Relaxed point defects in DyIn3O6 (Pcca)

Each is one defect in a periodic cell, named by the atoms that it adds and removes. Nearby atoms may have rearranged, and its site needn't be the most stable one. Unless it was free, the lattice is the bulk crystal's, which may come from another functional.

O in place of one In atom (Dy8In23O49, charge -2, atomic moments summing to 0.9 μB), loosely relaxed in r2SCAN:
80
Lattice="10.263 0 0 0 10.2719 0 0 0 10.2894" pbc="T T T"
In 9.889 2.643 0.002
In 0.375 7.65 0.015
O 5.433 0.761 0.056
Dy 7.685 10.24 0.254
In 2.618 5.066 0.404
O 6.151 1.659 0.874
O 9.054 8.672 1.049
O 1.134 3.56 1.2
O 8.649 4.051 1.224
O 6.737 6.236 1.191
O 3.957 6.734 1.163
O 1.581 8.983 1.224
O 9.057 1.296 1.566
O 1.16 6.312 1.632
O 6.256 9.004 1.585
O 3.083 0.936 1.653
O 3.826 4.041 1.839
Dy 4.99 0.366 2.51
In 7.705 7.675 2.515
Dy 0.064 9.958 2.534
In 7.793 2.677 2.63
In 0.023 4.821 2.594
In 5.115 5.481 2.573
In 2.592 7.659 2.606
In 2.519 2.658 2.681
O 6.302 3.95 3.52
O 9.135 6.367 3.543
O 4.04 9.01 3.621
O 6.735 1.21 3.732
O 1.006 1.313 3.7
O 8.704 9.099 3.821
O 9.07 3.637 4.043
O 1.546 4.093 4.021
O 3.55 6.281 3.994
O 6.34 6.718 3.978
O 3.944 1.625 4.136
O 1.236 8.68 4.051
In 7.684 5.188 4.782
Dy 2.568 0.044 4.885
In 5.471 2.667 5.136
In 9.955 7.675 5.127
In 0.341 2.671 5.222
In 4.786 7.662 5.18
Dy 7.707 0.024 5.383
In 2.594 5.173 5.558
O 9.024 1.647 6.224
O 6.379 8.67 6.182
O 3.923 3.604 6.282
O 6.707 4.075 6.294
O 8.725 6.241 6.329
O 1.232 6.751 6.33
O 1.574 1.245 6.446
O 3.552 9.081 6.431
O 6.26 1.286 6.628
O 9.17 9.021 6.653
O 1.129 3.984 6.768
O 4.03 6.354 6.781
In 7.721 7.631 7.639
Dy 0.02 0.365 7.736
In 7.692 2.653 7.664
Dy 5.179 9.949 7.742
In 2.558 2.686 7.819
In 5.107 4.731 7.82
In 0.045 5.521 7.761
In 2.615 7.678 7.819
O 3.798 1.145 8.435
O 9.208 3.947 8.696
O 6.264 6.351 8.672
O 1.154 9.038 8.744
O 8.645 1.202 9.009
O 3.415 4.208 8.981
O 6.838 9.006 8.971
O 6.451 3.606 9.053
O 1.584 6.279 9.143
O 9.062 6.706 9.137
O 3.981 8.667 9.247
O 1.172 1.633 9.271
In 7.674 5.111 9.89
Dy 2.644 0.098 10.017
In 5.515 7.641 10.279

O in place of one In atom (Dy8In23O49, charge -4, atomic moments summing to 0.9 μB), loosely relaxed in r2SCAN:
80
Lattice="10.263 0 0 0 10.2719 0 0 0 10.2894" pbc="T T T"
In 9.974 2.57 0.05
In 4.757 2.767 0.023
In 0.451 7.608 0.019
Dy 7.702 0.05 0.298
O 6.356 1.685 1.025
O 9.102 8.709 1.018
O 1.168 1.222 1.167
O 3.727 1.168 1.233
O 1.16 3.597 1.203
O 8.697 4.068 1.174
O 6.786 6.251 1.166
O 1.718 9.023 1.231
O 4.08 6.864 1.291
O 6.302 9.033 1.538
O 8.935 1.294 1.673
O 4.182 3.766 1.803
O 0.945 6.497 1.763
In 2.536 2.57 2.505
In 7.646 2.713 2.508
In 5.088 5.493 2.513
In 7.746 7.689 2.481
Dy 0.103 10.032 2.457
Dy 5.168 0.374 2.56
In 0.033 4.841 2.557
In 2.586 7.609 2.557
O 6.306 4.027 3.582
O 9.094 6.365 3.57
O 4.05 9.027 3.614
O 1.072 1.297 3.767
O 8.652 9.124 3.831
O 6.727 1.283 3.885
O 1.6 4.062 3.928
O 9.064 3.637 3.99
O 3.563 6.263 3.97
O 6.346 6.759 3.96
O 1.23 8.703 4.024
O 3.923 1.609 4.07
Dy 2.574 0.023 4.841
In 7.698 5.202 4.776
In 5.466 2.681 5.102
In 4.793 7.679 5.132
In 9.935 7.708 5.075
In 0.368 2.7 5.155
Dy 7.712 0.053 5.41
In 2.563 5.195 5.479
O 9.05 1.686 6.201
O 3.936 3.646 6.209
O 1.223 6.777 6.223
O 6.354 8.705 6.195
O 6.721 4.1 6.343
O 8.702 6.283 6.338
O 1.682 1.261 6.422
O 3.525 9.097 6.44
O 6.253 1.334 6.689
O 1.138 4.025 6.694
O 4.024 6.387 6.729
O 9.164 9.046 6.652
Dy 0.048 0.428 7.67
In 2.616 2.747 7.748
In 7.72 2.678 7.675
In 5.129 4.837 7.732
In 0.05 5.55 7.734
In 7.722 7.707 7.661
Dy 5.11 9.969 7.731
In 2.579 7.682 7.81
O 4.039 1.324 8.717
O 9.166 3.978 8.67
O 6.287 6.39 8.66
O 1.101 9.097 8.729
O 8.684 1.23 8.998
O 1.189 1.805 8.984
O 3.663 4.065 9.001
O 1.538 6.328 8.998
O 6.747 9.115 8.977
O 6.413 3.619 9.131
O 9.045 6.768 9.122
O 3.936 8.717 9.215
In 7.749 5.175 9.891
Dy 2.491 0.188 10.001
In 5.462 7.675 10.285

Dy in place of one O atom (Dy9In24O47, charge +1), loosely relaxed in r2SCAN:
80
Lattice="10.263 0 0 0 10.2719 0 0 0 10.2894" pbc="T T T"
In 9.964 2.612 0.034
In 5.485 7.663 0.033
In 4.769 2.592 0.069
In 0.298 7.423 0.068
Dy 7.658 0.1 0.371
In 2.609 5.099 0.442
O 8.967 8.659 0.983
O 6.32 1.662 1.124
O 1.248 3.532 1.186
O 8.727 4.012 1.246
O 6.711 6.227 1.215
O 3.946 6.687 1.181
O 1.547 8.973 1.243
O 3.493 1.158 1.3
O 9.179 1.265 1.559
O 6.218 9.012 1.569
O 4.019 3.911 1.665
O 1.188 6.258 1.666
In 7.723 2.587 2.522
In 7.692 7.656 2.534
Dy 0 9.883 2.545
Dy 5.128 0.379 2.595
In 2.576 2.595 2.645
In 0.068 4.739 2.593
In 5.142 5.466 2.605
In 2.538 7.63 2.595
O 6.3 3.914 3.545
O 3.92 9.052 3.49
O 1.093 1.25 3.588
O 9.173 6.296 3.598
O 6.765 1.198 3.869
O 9.146 3.465 3.937
O 8.672 9.039 3.866
O 1.63 4.019 3.992
O 3.543 6.244 3.969
O 3.927 1.625 4.107
O 6.349 6.72 4.066
O 1.216 8.633 4.066
In 7.852 4.956 4.627
Dy 2.526 0.024 4.831
In 4.603 7.809 5.009
In 0.407 2.615 5.171
In 5.494 2.627 5.153
In 9.965 7.646 5.158
Dy 7.746 0.036 5.44
In 2.626 5.109 5.542
O 9.081 1.678 6.238
O 6.33 8.679 6.175
O 1.26 6.666 6.323
O 1.665 1.224 6.431
O 3.969 3.558 6.365
O 6.791 4.131 6.37
O 3.489 9.077 6.422
In 6.546 6.54 6.481
O 8.736 6.401 6.599
O 6.276 1.31 6.707
O 9.256 9.12 6.659
O 1.197 3.901 6.777
O 4.158 6.35 6.816
Dy 0.073 0.468 7.723
In 7.724 2.635 7.708
Dy 5.142 9.939 7.711
In 2.609 2.576 7.799
In 0.145 5.404 7.783
In 2.567 7.653 7.794
In 5.046 4.656 7.902
Dy 8.366 8.002 8.271
O 9.178 3.95 8.732
O 6.557 6.473 8.686
O 0.984 8.937 8.732
O 4.047 1.25 8.781
O 8.677 1.204 9.03
O 6.755 9.2 9.033
O 1.714 6.159 9.102
O 6.37 3.613 9.218
O 3.528 3.96 9.188
O 3.947 8.635 9.207
O 1.258 1.604 9.263
In 7.805 5.138 10.008
Dy 2.549 10.204 10.022

Dy in place of one O atom (Dy9In24O47, charge +3), loosely relaxed in r2SCAN:
80
Lattice="10.263 0 0 0 10.2719 0 0 0 10.2894" pbc="T T T"
In 9.907 2.655 0.049
In 5.414 7.658 0.041
In 0.37 7.702 0.06
In 2.422 5.214 0.405
Dy 7.846 10.059 0.424
Dy 4.728 2.962 0.496
O 6.345 1.465 0.844
O 1.223 3.596 1.241
O 8.67 4.069 1.206
O 6.678 6.259 1.226
O 3.875 6.642 1.188
O 9.119 8.552 1.236
O 3.52 1.377 1.395
O 1.648 9.148 1.355
O 9.123 1.263 1.564
O 6.264 8.976 1.585
O 1.078 6.389 1.651
In 7.667 2.626 2.491
Dy 5.116 0.339 2.609
In 10.214 4.84 2.61
In 5.071 5.562 2.612
In 7.679 7.621 2.605
O 5.608 3.556 2.662
In 2.521 7.668 2.683
Dy 0.002 9.935 2.667
In 2.447 2.641 2.795
O 9.151 6.392 3.618
O 4.027 8.993 3.618
O 1.028 1.32 3.697
O 6.682 1.29 3.903
O 8.585 9.103 3.911
O 8.908 3.614 4.013
O 1.482 4.115 4.036
O 3.503 6.222 3.991
O 6.316 6.57 4.026
O 3.851 1.58 4.147
O 1.174 8.663 4.112
In 7.791 5.258 4.825
Dy 2.496 10.27 4.891
In 5.362 2.614 5.139
In 0.347 2.691 5.209
In 4.733 7.593 5.159
In 9.908 7.708 5.206
Dy 7.659 0.023 5.483
In 2.524 5.162 5.592
O 6.621 4.089 6.14
O 9.075 1.652 6.204
O 6.281 8.638 6.209
O 1.175 6.734 6.346
O 3.904 3.583 6.395
O 8.659 6.269 6.43
O 3.363 8.96 6.384
O 1.64 1.217 6.526
O 9.118 9.06 6.742
O 6.219 1.305 6.814
O 1.102 3.963 6.835
O 3.963 6.347 6.806
In 8.025 3.039 7.334
Dy 4.915 9.751 7.59
In 7.671 7.737 7.707
Dy 0.009 0.388 7.776
In 5.093 4.846 7.76
In 0.008 5.587 7.764
In 2.49 7.646 7.819
In 2.57 2.671 7.862
O 9.175 4.05 8.74
O 6.259 6.41 8.724
O 1.114 9.063 8.821
O 4.214 1.302 8.883
In 6.385 1.462 8.943
O 8.542 1.306 9.012
O 6.67 9.35 8.97
O 6.377 3.598 9.074
O 1.525 6.274 9.141
O 3.555 4.11 9.243
O 9.024 6.835 9.173
O 3.885 8.649 9.236
O 1.222 1.653 9.29
In 7.735 5.252 9.962
Dy 2.596 0.063 10.085

Dy in place of one O atom (Dy9In24O47, charge +5), loosely relaxed in r2SCAN:
80
Lattice="10.263 0 0 0 10.2719 0 0 0 10.2894" pbc="T T T"
In 9.853 2.652 0.04
In 5.451 7.555 0.036
In 0.389 7.749 0.047
In 2.3 5.133 0.25
Dy 7.791 10.087 0.43
Dy 4.828 3.29 0.581
O 6.297 1.553 0.862
O 4.213 5.656 0.902
O 1.205 3.611 1.249
O 8.672 4.082 1.21
O 9.133 8.602 1.205
O 3.532 1.627 1.338
O 6.776 6.308 1.26
O 1.695 9.174 1.404
O 9.102 1.29 1.573
O 1.194 6.406 1.62
O 6.202 8.972 1.58
In 7.685 2.632 2.526
Dy 5.073 0.404 2.566
In 10.238 4.871 2.61
In 7.718 7.677 2.612
In 5.207 5.629 2.72
Dy 10.24 9.959 2.668
In 2.35 2.562 2.79
O 5.672 3.617 2.828
In 2.425 7.713 2.799
O 9.189 6.409 3.61
O 4 9.002 3.593
O 0.975 1.315 3.74
O 6.665 1.285 3.888
O 3.533 6.252 3.922
O 8.584 9.126 3.917
O 8.938 3.638 4.006
O 1.531 4.102 3.998
O 3.822 1.6 4.114
O 6.386 6.64 4.095
O 1.142 8.713 4.159
In 7.826 5.257 4.846
Dy 2.495 0.027 4.933
In 5.365 2.621 5.12
In 0.332 2.709 5.234
In 4.743 7.639 5.159
In 9.888 7.734 5.232
Dy 7.64 0.039 5.497
In 2.541 5.157 5.575
O 6.643 4.082 6.142
O 9.061 1.672 6.213
O 6.3 8.639 6.212
O 1.186 6.726 6.304
O 3.911 3.585 6.354
O 8.669 6.288 6.432
O 3.373 8.956 6.386
O 1.604 1.223 6.541
O 6.215 1.318 6.843
O 1.111 3.972 6.81
O 3.97 6.351 6.774
O 9.112 9.073 6.757
In 7.954 2.969 7.387
In 5.079 4.84 7.733
In 10.255 5.574 7.725
In 7.688 7.743 7.719
Dy 4.935 9.651 7.652
Dy 10.233 0.406 7.8
In 2.57 2.623 7.833
In 2.473 7.654 7.79
O 9.153 4.048 8.721
O 6.29 6.368 8.708
O 4.137 1.176 8.771
O 1.155 9.1 8.826
O 8.437 1.33 9.012
In 6.239 1.487 8.986
O 6.671 9.285 9.007
O 6.334 3.617 9.09
O 1.484 6.305 9.089
O 3.493 3.995 9.172
O 9.051 6.842 9.173
O 1.165 1.658 9.322
O 3.876 8.53 9.337
In 7.781 5.276 9.952
Dy 2.597 0.111 10.098

Dy in place of one O atom (Dy9In24O47, charge -1), loosely relaxed in r2SCAN:
80
Lattice="10.263 0 0 0 10.2719 0 0 0 10.2894" pbc="T T T"
Dy 7.715 0.048 0.276
In 2.591 5.229 0.334
O 1.062 3.869 0.965
O 9.05 8.673 1.038
O 6.673 6.194 1.122
O 3.851 6.847 1.088
O 8.646 4.066 1.202
O 6.557 1.599 1.309
O 1.584 9.147 1.321
O 6.395 8.828 1.425
O 4.165 0.416 1.471
O 9.342 1.309 1.498
O 1.079 6.451 1.605
In 1.969 2.463 2.401
Dy 4.824 2.459 2.435
In 7.748 7.53 2.425
In 10.22 4.906 2.536
In 4.976 5.461 2.462
In 7.93 2.554 2.605
In 2.501 7.673 2.632
Dy 10.199 9.862 2.595
Dy 5.48 9.991 2.903
O 6.237 3.822 3.566
O 9.103 6.361 3.555
O 3.931 8.838 3.722
O 0.791 1.207 3.822
O 8.509 9.046 3.834
O 1.434 4.063 3.92
O 6.263 6.665 3.889
O 6.834 1.231 3.965
O 9.024 3.655 4.028
O 3.457 6.229 3.962
O 1.152 8.649 4.087
O 4.16 1.371 4.264
In 7.623 5.168 4.732
Dy 2.53 0.034 4.846
In 9.892 7.658 5.149
In 0.296 2.711 5.227
In 4.749 7.558 5.196
In 5.544 2.559 5.344
Dy 7.787 0.016 5.515
In 2.51 5.138 5.472
O 6.329 8.668 6.145
O 9.081 1.67 6.292
O 3.919 3.6 6.256
O 6.731 4.085 6.32
O 8.64 6.264 6.311
O 1.182 6.738 6.312
O 1.627 1.252 6.445
O 3.46 9.09 6.423
O 3.94 6.366 6.748
O 9.223 9.023 6.727
O 6.348 1.265 6.809
O 1.108 4.002 6.757
In 5.14 4.884 7.628
In 2.533 2.685 7.741
In 7.772 2.674 7.664
In 10.26 5.567 7.722
In 7.708 7.704 7.657
Dy 5.094 9.918 7.666
Dy 0.102 0.392 7.785
In 2.536 7.717 7.777
O 3.988 1.317 8.582
O 6.268 6.391 8.622
O 9.145 4.017 8.663
O 1.185 9.078 8.813
O 3.482 4.262 8.908
O 6.759 9.143 8.948
O 8.704 1.254 9.018
O 6.393 3.635 8.982
O 1.552 6.312 9.097
O 9.043 6.763 9.123
O 3.932 8.703 9.186
O 1.28 1.691 9.271
In 7.692 5.162 9.892
In 4.747 2.776 9.98
Dy 2.743 0.1 10.189
In 9.911 2.699 10.208
In 5.463 7.658 10.2
In 0.366 7.733 10.281

Dy in place of one O atom (Dy9In24O47, charge +4, atomic moments summing to 0.7 μB), loosely relaxed in r2SCAN:
80
Lattice="10.263 0 0 0 10.2719 0 0 0 10.2894" pbc="T T T"
In 0.363 7.719 0.048
In 5.416 7.65 0.041
In 9.914 2.655 0.054
In 2.379 5.234 0.351
Dy 7.844 10.059 0.428
Dy 4.735 2.966 0.486
O 6.339 1.466 0.844
O 8.687 4.068 1.206
O 6.696 6.267 1.227
O 3.882 6.556 1.176
O 9.12 8.552 1.232
O 1.278 3.602 1.252
O 3.504 1.405 1.405
O 1.662 9.134 1.355
O 9.127 1.27 1.565
O 1.079 6.384 1.637
O 6.253 8.972 1.586
In 7.662 2.632 2.482
Dy 5.11 0.344 2.609
O 5.54 3.581 2.577
In 10.227 4.841 2.618
In 5.12 5.599 2.626
In 7.691 7.629 2.608
In 2.525 7.653 2.68
Dy 0.003 9.922 2.662
In 2.408 2.577 2.814
O 9.162 6.391 3.617
O 4.027 8.984 3.613
O 0.997 1.298 3.724
O 6.669 1.33 3.901
O 8.581 9.111 3.906
O 8.913 3.616 4.002
O 1.507 4.091 4.027
O 3.522 6.205 3.98
O 6.34 6.581 4.044
O 1.179 8.651 4.103
O 3.843 1.583 4.153
In 7.806 5.254 4.832
Dy 2.489 10.256 4.9
In 5.349 2.589 5.189
In 0.343 2.69 5.224
In 4.739 7.595 5.162
In 9.907 7.715 5.206
Dy 7.661 0.032 5.479
In 2.529 5.16 5.591
O 6.623 4.082 6.137
O 9.063 1.67 6.215
O 6.283 8.645 6.209
O 1.177 6.731 6.329
O 3.904 3.583 6.418
O 8.656 6.275 6.432
O 3.37 8.957 6.382
O 1.642 1.219 6.534
O 9.118 9.07 6.736
O 6.212 1.294 6.817
O 1.104 3.968 6.831
O 3.964 6.347 6.801
In 8.015 3.043 7.359
Dy 4.917 9.739 7.6
In 10.26 5.592 7.749
In 7.671 7.745 7.706
Dy 0.001 0.396 7.778
In 5.097 4.856 7.761
In 2.483 7.655 7.803
In 2.564 2.671 7.869
O 9.184 4.056 8.748
O 6.261 6.405 8.728
O 1.119 9.078 8.818
O 4.215 1.302 8.896
In 6.384 1.449 8.943
O 8.534 1.313 9.017
O 6.671 9.345 8.976
O 6.383 3.592 9.059
O 1.504 6.298 9.113
O 9.021 6.841 9.169
O 3.882 8.635 9.248
O 1.219 1.664 9.301
O 3.55 4.12 9.263
In 7.746 5.257 9.96
Dy 2.595 0.06 10.087

In in place of one O atom (Dy8In25O47, charge +3), loosely relaxed in r2SCAN:
80
Lattice="10.263 0 0 0 10.2719 0 0 0 10.2894" pbc="T T T"
In 4.705 2.598 0.015
In 5.379 7.648 0.019
In 0.731 7.704 0.118
Dy 7.676 0.159 0.298
In 2.577 5.082 0.39
O 6.899 6.353 1.044
O 9.097 8.662 1.018
O 6.327 1.685 1.064
O 1.198 3.58 1.173
O 8.676 3.993 1.209
O 3.963 6.657 1.199
O 3.504 1.224 1.278
O 1.733 9.104 1.338
O 9.169 1.264 1.524
O 6.279 9.009 1.5
O 4.005 3.932 1.611
O 1.225 6.328 1.665
Dy 5.115 0.361 2.56
In 2.559 2.627 2.641
In 7.731 2.595 2.555
In 0.015 4.798 2.588
In 5.101 5.446 2.626
Dy 0.05 9.953 2.58
In 2.615 7.645 2.703
In 7.643 7.717 2.65
O 6.282 3.936 3.507
O 9.123 6.348 3.534
O 1.117 1.279 3.603
O 4.051 8.99 3.6
O 6.74 1.203 3.825
O 8.694 9.099 3.836
O 9.081 3.559 3.975
O 1.581 4.05 3.959
O 3.558 6.194 3.983
O 6.328 6.679 3.986
O 3.925 1.626 4.059
O 1.242 8.658 4.086
In 7.723 5.084 4.723
Dy 2.584 0.021 4.873
In 0.369 2.617 5.148
In 5.466 2.625 5.112
In 4.72 7.637 5.134
In 9.975 7.637 5.111
Dy 7.72 0.055 5.388
In 2.571 5.102 5.527
O 6.273 8.713 6.085
O 9.073 1.618 6.196
O 3.913 3.55 6.293
O 6.705 4.054 6.298
O 8.74 6.148 6.328
O 1.226 6.679 6.313
O 1.593 1.178 6.444
O 3.542 9.087 6.454
O 6.241 1.267 6.661
O 9.11 8.934 6.652
O 1.137 3.906 6.75
O 4.02 6.338 6.762
In 7.503 7.557 7.24
In 7.714 2.618 7.569
Dy 10.243 0.312 7.706
In 5.098 4.749 7.675
In 0.049 5.427 7.679
In 2.577 7.649 7.734
Dy 5.153 9.925 7.712
In 2.562 2.597 7.751
O 4.028 1.258 8.712
O 9.075 4.039 8.701
O 6.348 6.258 8.661
O 1.154 8.984 8.746
O 8.641 1.261 8.971
O 6.238 3.414 9.027
O 6.924 8.894 9.009
O 3.532 4.039 9.091
O 1.536 6.198 9.102
O 1.191 1.619 9.2
O 3.939 8.652 9.211
In 8.35 7.361 9.83
Dy 2.585 0.058 9.965
In 7.473 4.739 9.983
In 9.952 2.637 10.269

In in place of one O atom (Dy8In25O47, charge +5), loosely relaxed in r2SCAN:
80
Lattice="10.263 0 0 0 10.2719 0 0 0 10.2894" pbc="T T T"
In 4.682 2.611 0.014
In 0.762 7.708 0.097
Dy 7.68 0.325 0.21
In 5.06 7.726 0.286
In 2.496 5.025 0.39
O 9.205 8.571 0.773
O 6.316 1.725 1.055
O 6.737 6.284 1.134
O 1.187 3.543 1.2
O 3.523 1.198 1.271
O 8.693 3.988 1.255
O 3.815 6.558 1.309
O 1.765 9.092 1.329
O 6.397 8.958 1.389
O 9.181 1.246 1.498
O 3.972 3.901 1.619
O 1.153 6.308 1.664
Dy 0.065 9.948 2.536
Dy 5.12 0.36 2.563
In 2.558 2.586 2.643
In 7.745 2.585 2.578
In 0.019 4.777 2.626
In 5.04 5.351 2.711
In 2.535 7.599 2.761
In 7.582 7.653 2.785
O 4.075 8.945 3.535
O 1.113 1.238 3.587
O 6.288 3.896 3.551
O 9.105 6.331 3.561
O 6.748 1.179 3.795
O 8.686 9.103 3.754
O 3.945 1.587 4.043
O 9.085 3.543 3.998
O 1.597 4.016 3.957
O 3.542 6.183 4.041
O 6.288 6.614 4.048
O 1.23 8.66 4.077
In 7.736 5.054 4.759
Dy 2.597 -0.001 4.855
In 0.391 2.583 5.134
In 5.468 2.6 5.116
In 10.016 7.613 5.095
In 4.713 7.638 5.152
Dy 7.758 0.089 5.352
In 2.595 5.051 5.537
O 6.293 8.755 6.009
O 9.087 1.639 6.203
O 3.933 3.533 6.291
O 6.707 4.081 6.33
O 8.788 6.163 6.336
O 1.277 6.638 6.281
O 1.618 1.141 6.431
O 3.55 9.054 6.43
O 6.277 1.289 6.641
O 9.19 8.956 6.58
O 1.164 3.852 6.733
O 4.097 6.348 6.852
In 7.583 7.656 7.153
In 7.735 2.672 7.549
In 0.078 5.368 7.61
Dy 0.001 0.335 7.694
In 2.589 2.569 7.736
In 5.107 4.729 7.676
In 2.56 7.641 7.703
Dy 5.169 9.952 7.662
O 4.05 1.257 8.711
O 6.809 6.348 8.696
O 1.167 8.974 8.711
O 9.096 4.135 8.758
O 7.005 9.128 8.824
O 8.689 1.393 8.952
O 6.217 3.482 9.029
O 3.513 4.059 9.088
O 1.429 6.18 9.098
O 1.209 1.629 9.19
O 3.941 8.651 9.19
Dy 2.575 0.083 9.955
In 7.484 4.711 10.059
In 7.767 7.615 10.058
In 9.984 2.672 10.259

In in place of one O atom (Dy8In25O47, charge -1), loosely relaxed in r2SCAN:
80
Lattice="10.263 0 0 0 10.2719 0 0 0 10.2894" pbc="T T T"
In 5.438 7.645 0.001
In 4.795 2.641 0.055
In 9.878 2.635 0.058
In 0.312 7.607 0.075
Dy 7.651 10.266 0.308
In 2.54 5.111 0.402
O 6.319 1.609 1.125
O 3.909 6.675 1.138
O 8.996 8.655 1.073
O 1.215 3.518 1.19
O 8.637 3.982 1.203
O 6.629 6.196 1.183
O 1.566 9.064 1.211
O 3.506 1.16 1.321
O 9.139 1.247 1.568
O 3.974 3.904 1.64
O 6.173 8.992 1.578
O 1.132 6.308 1.653
In 0.007 4.687 2.529
In 2.64 7.654 2.55
In 7.588 7.656 2.486
Dy 5.095 0.337 2.635
In 7.682 2.574 2.551
In 5.11 5.442 2.598
Dy 10.246 9.901 2.555
In 2.569 2.572 2.679
O 8.952 6.176 3.241
O 1.077 1.23 3.637
O 6.235 3.872 3.554
O 3.999 9 3.645
O 6.764 1.121 3.897
O 1.272 8.555 3.897
O 8.682 8.951 3.877
O 9.052 3.511 3.975
O 1.591 4.038 3.966
O 3.56 6.229 3.955
O 6.324 6.673 3.995
O 3.888 1.563 4.15
In 10.063 7.254 4.617
In 7.666 5.078 4.749
Dy 2.465 10.197 4.93
In 5.459 2.598 5.157
In 0.366 2.661 5.151
In 4.807 7.659 5.152
Dy 7.756 10.252 5.417
In 2.59 5.156 5.52
O 8.857 6.126 6.146
O 9.051 1.649 6.238
O 6.335 8.734 6.18
O 3.968 3.624 6.3
O 6.71 4.043 6.349
O 1.725 1.363 6.448
O 1.215 6.801 6.416
O 3.505 9.059 6.479
O 6.275 1.273 6.683
O 4.048 6.344 6.74
O 1.17 3.987 6.769
In 10.115 8.563 6.9
In 7.648 2.632 7.681
In 5.181 4.826 7.719
In 10.236 5.431 7.75
Dy 5.118 9.968 7.695
Dy 0.091 0.827 7.817
In 2.683 2.726 7.781
In 7.689 7.712 7.775
In 2.698 7.589 7.857
O 9.146 3.853 8.673
O 6.286 6.373 8.686
O 0.975 9.102 8.718
O 4.053 1.316 8.775
O 8.594 1.232 9.062
O 3.609 4.115 9.128
O 1.592 6.268 9.134
O 6.575 9.124 9.084
O 6.336 3.578 9.154
O 1.309 1.769 9.311
O 9.091 6.536 9.281
O 3.869 8.681 9.252
Dy 2.562 0.034 10.009
In 7.675 5.099 9.961

In in place of one O atom (Dy8In25O47, charge -3), relaxed in r2SCAN:
80
Lattice="10.263 0 0 0 10.2719 0 0 0 10.2894" pbc="T T T"
In 4.786 2.576 0.047
In 0.345 7.556 0.005
In 9.88 2.637 0.183
Dy 7.697 10.231 0.238
In 2.575 5.082 0.367
O 9.041 8.616 1.011
O 6.344 1.582 1.099
O 3.921 6.665 1.131
O 1.202 3.578 1.226
O 8.643 4.056 1.221
O 6.694 6.232 1.201
O 1.6 9.047 1.187
O 3.514 1.11 1.255
O 9.121 1.248 1.598
O 4.004 3.887 1.613
O 1.161 6.327 1.588
O 6.213 8.98 1.56
In 7.657 2.586 2.535
In 7.67 7.668 2.524
Dy 10.246 9.849 2.523
Dy 5.112 0.306 2.584
In 2.578 2.559 2.601
In 10.251 4.869 2.557
In 5.142 5.46 2.56
In 2.606 7.652 2.559
O 1.084 1.228 3.539
O 6.255 3.915 3.538
O 9.136 6.399 3.54
O 4.003 8.99 3.606
O 8.517 9.239 3.703
O 6.686 1.189 3.9
O 9.046 3.62 3.867
O 1.596 4.058 3.91
O 3.578 6.219 3.913
O 1.24 8.579 3.909
O 6.358 6.675 3.982
O 3.861 1.559 4.082
In 7.695 5.109 4.787
In 0.337 2.658 4.937
Dy 2.456 10.196 4.889
In 5.433 2.605 5.093
In 4.813 7.65 5.112
In 9.968 7.608 5.155
Dy 7.746 0.032 5.424
In 2.606 5.099 5.458
O 8.833 1.948 6.032
O 6.332 8.724 6.133
O 3.933 3.615 6.245
O 6.596 4.051 6.331
O 1.295 6.516 6.291
O 1.724 1.312 6.405
O 8.694 5.979 6.387
O 3.462 9.014 6.414
O 6.161 1.257 6.662
O 4.072 6.346 6.694
O 1.058 3.764 6.78
In 9.853 9.283 7.292
Dy 10.229 1.803 7.689
In 2.793 2.618 7.721
In 7.432 2.637 7.701
In 5.146 4.872 7.724
In 0.005 5.386 7.715
In 7.747 7.638 7.729
Dy 5.098 9.86 7.66
In 2.602 7.524 7.754
O 9.196 3.769 8.641
O 6.297 6.373 8.698
O 1.123 8.796 8.702
O 4.078 1.236 8.754
O 8.514 1.368 9.091
O 3.616 4.04 9.088
O 1.606 6.109 9.075
O 6.54 9.125 9.081
O 6.3 3.624 9.198
O 3.859 8.602 9.179
O 9.121 6.467 9.266
O 1.306 1.741 9.375
Dy 2.507 10.235 9.909
In 7.68 5.107 9.953
In 5.44 7.657 10.281

In in place of one O atom (Dy8In25O47, charge +4, atomic moments summing to 0.7 μB), loosely relaxed in r2SCAN:
80
Lattice="10.263 0 0 0 10.2719 0 0 0 10.2894" pbc="T T T"
In 4.688 2.6 0.016
In 0.741 7.713 0.126
In 5.325 7.672 0.058
Dy 7.673 0.199 0.277
In 2.558 5.075 0.39
O 9.13 8.601 0.945
O 6.907 6.35 1.045
O 6.329 1.702 1.055
O 1.197 3.576 1.182
O 8.689 3.981 1.233
O 3.955 6.64 1.217
O 3.507 1.219 1.273
O 1.746 9.106 1.34
O 9.169 1.244 1.515
O 6.314 9 1.483
O 3.997 3.929 1.61
O 1.217 6.328 1.666
Dy 5.115 0.359 2.558
In 2.562 2.619 2.642
In 7.741 2.583 2.572
In 0.026 4.795 2.606
Dy 0.064 9.954 2.573
In 5.075 5.421 2.659
In 2.608 7.642 2.712
In 7.631 7.708 2.687
O 6.287 3.928 3.511
O 9.122 6.346 3.545
O 1.115 1.27 3.597
O 4.057 8.985 3.589
O 6.738 1.197 3.818
O 8.7 9.103 3.815
O 9.087 3.555 3.984
O 1.591 4.042 3.962
O 3.551 6.196 3.999
O 6.318 6.666 3.997
O 3.93 1.619 4.053
O 1.245 8.658 4.084
In 7.727 5.076 4.724
Dy 2.588 0.019 4.87
In 0.379 2.607 5.143
In 5.465 2.622 5.111
In 4.711 7.642 5.137
In 9.991 7.636 5.108
Dy 7.73 0.072 5.376
In 2.584 5.09 5.531
O 6.267 8.738 6.055
O 9.078 1.627 6.199
O 3.923 3.552 6.294
O 6.708 4.064 6.302
O 8.751 6.151 6.335
O 1.239 6.664 6.307
O 1.6 1.17 6.443
O 3.533 9.079 6.452
O 9.117 8.934 6.646
O 6.25 1.273 6.657
O 1.147 3.887 6.744
O 4.045 6.345 6.795
In 7.505 7.582 7.18
In 7.719 2.636 7.559
In 0.058 5.397 7.647
Dy 10.247 0.325 7.704
In 2.574 2.594 7.746
In 5.112 4.751 7.674
In 2.561 7.648 7.731
Dy 5.144 9.935 7.694
O 4.029 1.261 8.711
O 9.069 4.088 8.731
O 6.478 6.279 8.677
O 1.134 8.976 8.749
O 8.647 1.302 8.968
O 6.22 3.42 9.017
O 6.927 8.916 8.98
O 3.529 4.06 9.087
O 1.469 6.195 9.109
O 1.194 1.625 9.195
O 3.929 8.649 9.203
In 8.183 7.386 9.858
Dy 2.578 0.065 9.962
In 7.452 4.676 10.039
In 9.967 2.643 10.272
